Relaxed structures from a DFT study of Al on Hf's site next to a vacancy of O in HfZrO4 (Pc); polar orthorhombic phase, Hf and Zr in alternate (001) planes, on the O site with 2 Hf and 2 Zr at a mean 2.19 Å

They can include metastable forms, forms that only their symmetry keeps from distorting, and reference structures, such as a clean host or a free molecule. Many lattices were held, and may come from another functional. Learned potentials proposed many of the starting structures, and made any amorphous part.

A supercell with the defect (1 Al, 23 Hf, 95 O and 24 Zr atoms, net moment 1 μB), relaxed in HSE06:
143
Lattice="-5.2731 -10.1022 5.0861 -5.25 5.0511 -10.1482 5.2808 -5.0511 -10.1641" pbc="T T T"
Zr -0.122 -1.092 -17.904
O -1.373 0.197 -16.601
O -1.402 -4.866 -16.487
O -0.697 -2.18 -16.005
Hf 0.176 -3.849 -15.251
Hf -2.409 -1.171 -15.277
Hf -2.438 -6.216 -15.215
Al -4.915 -8.775 -15.109
O -3.793 -5.217 -13.952
O -1.167 -4.864 -13.964
O -3.801 -0.192 -13.978
O -1.179 0.181 -14.019
O -4.549 -7.918 -13.453
O -1.903 -2.179 -13.465
O -1.895 -7.226 -13.426
O -4.542 -2.869 -13.418
O 0.718 -2.872 -13.428
Zr -2.763 -8.914 -12.7
Zr -5.378 -6.253 -12.67
Zr -0.136 -6.237 -12.691
Zr -2.763 -3.85 -12.683
Zr 2.46 -3.85 -12.719
Zr -0.149 -1.171 -12.704
Zr -2.783 1.178 -12.714
O -4.029 -10.283 -11.451
O -1.395 -9.921 -11.401
O -4.025 -5.224 -11.397
O 1.255 -5.239 -11.414
O -1.391 -4.868 -11.409
O -4.037 -0.147 -11.407
O -1.411 0.182 -11.424
O -3.413 2.298 -10.962
O -3.345 -7.895 -10.896
O -5.969 -7.245 -10.861
O -0.706 -7.247 -10.873
O 1.934 -2.898 -10.878
O -3.349 -2.836 -10.882
O -5.981 -2.194 -10.852
O -0.713 -2.199 -10.895
Hf -2.434 -11.279 -10.152
Hf -5.057 -8.923 -10.169
Hf 2.777 -6.242 -10.159
Hf 0.179 -3.877 -10.158
Hf 0.184 -8.939 -10.136
Hf -2.439 -6.229 -10.144
Hf -5.087 -3.884 -10.131
Hf -2.443 -1.175 -10.143
Hf -5.087 1.196 -10.148
O 4.148 -4.81 -9.192
O -3.822 -10.279 -8.907
O -1.178 -9.937 -8.865
O -3.814 -5.23 -8.877
O 1.439 -5.217 -8.893
O -6.442 -4.884 -8.866
O -1.188 -4.873 -8.885
O -3.819 -0.148 -8.896
O -6.446 0.197 -8.875
O -1.18 0.177 -8.876
O -1.933 -12.272 -8.351
O -4.546 -7.928 -8.356
O 0.724 -7.901 -8.361
O -7.181 -7.251 -8.359
O -1.919 -7.247 -8.357
O 3.35 -7.183 -8.365
O -4.552 -2.858 -8.352
O 0.703 -2.858 -8.375
O -1.926 -2.18 -8.354
O -4.524 2.234 -8.394
O -7.209 -2.18 -8.315
Zr 2.482 -3.846 -7.653
Zr -0.153 -11.337 -7.551
Zr -2.773 -8.938 -7.604
Zr 2.487 -8.898 -7.614
Zr -5.435 -6.255 -7.598
Zr -0.156 -6.238 -7.607
Zr -2.793 -3.864 -7.602
Zr -5.431 -1.191 -7.602
Zr -0.146 -1.189 -7.6
Zr -2.788 1.175 -7.58
Zr -8.142 -3.841 -7.515
O -4.042 -10.302 -6.343
O 1.218 -10.273 -6.327
O -1.41 -9.981 -6.308
O -4.084 -5.219 -6.322
O 1.229 -5.232 -6.349
O -9.682 -4.953 -6.322
O -6.786 -4.925 -6.305
O -1.427 -4.883 -6.328
O -4.063 -0.168 -6.341
O -1.416 0.173 -6.286
O -0.714 -12.475 -5.803
O -3.35 -7.913 -5.807
O 1.912 -7.898 -5.806
O -5.99 -7.275 -5.779
O -0.726 -7.27 -5.812
O 1.917 -2.853 -5.829
O -3.363 -2.844 -5.799
O -5.995 -2.215 -5.802
O -0.724 -2.209 -5.806
O -3.349 2.191 -5.786
O -8.638 -2.824 -5.728
Hf -2.407 -11.346 -5.056
Hf -5.065 -8.947 -5.067
Hf 0.186 -8.926 -5.059
Hf -2.451 -6.241 -5.061
Hf -5.095 -3.871 -5.05
Hf 0.188 -3.883 -5.08
Hf -7.709 -6.264 -4.998
Hf -2.457 -1.199 -5.047
O -3.81 -10.297 -3.816
O -1.168 -9.946 -3.803
O -9.063 -5.175 -3.85
O -3.812 -5.233 -3.8
O -6.431 -4.886 -3.783
O -1.181 -4.896 -3.81
O -3.832 -0.179 -3.817
O -1.197 0.215 -3.686
O -4.548 -7.929 -3.281
O -1.917 -7.251 -3.278
O -7.181 -7.245 -3.255
O -4.552 -2.867 -3.279
O 0.708 -2.881 -3.308
O -1.921 -2.208 -3.299
O -1.93 -12.264 -3.242
Zr -2.781 -8.937 -2.531
Zr -5.394 -6.252 -2.508
Zr -0.151 -6.243 -2.519
Zr -2.781 -3.872 -2.526
Zr -0.136 -1.206 -2.5
O -4.052 -10.285 -1.239
O -1.416 -9.917 -1.243
O -4.05 -5.246 -1.239
O -1.419 -4.868 -1.245
O -3.37 -7.905 -0.735
O -5.999 -7.269 -0.723
O -3.37 -2.875 -0.725
O -0.772 -2.159 -0.73
Hf -2.453 -11.275 0.018
Hf -5.086 -8.929 0.031
Hf -2.471 -6.24 0.03
O -3.829 -10.291 1.304
O -3.821 -5.205 1.282
O -4.553 -7.871 1.744
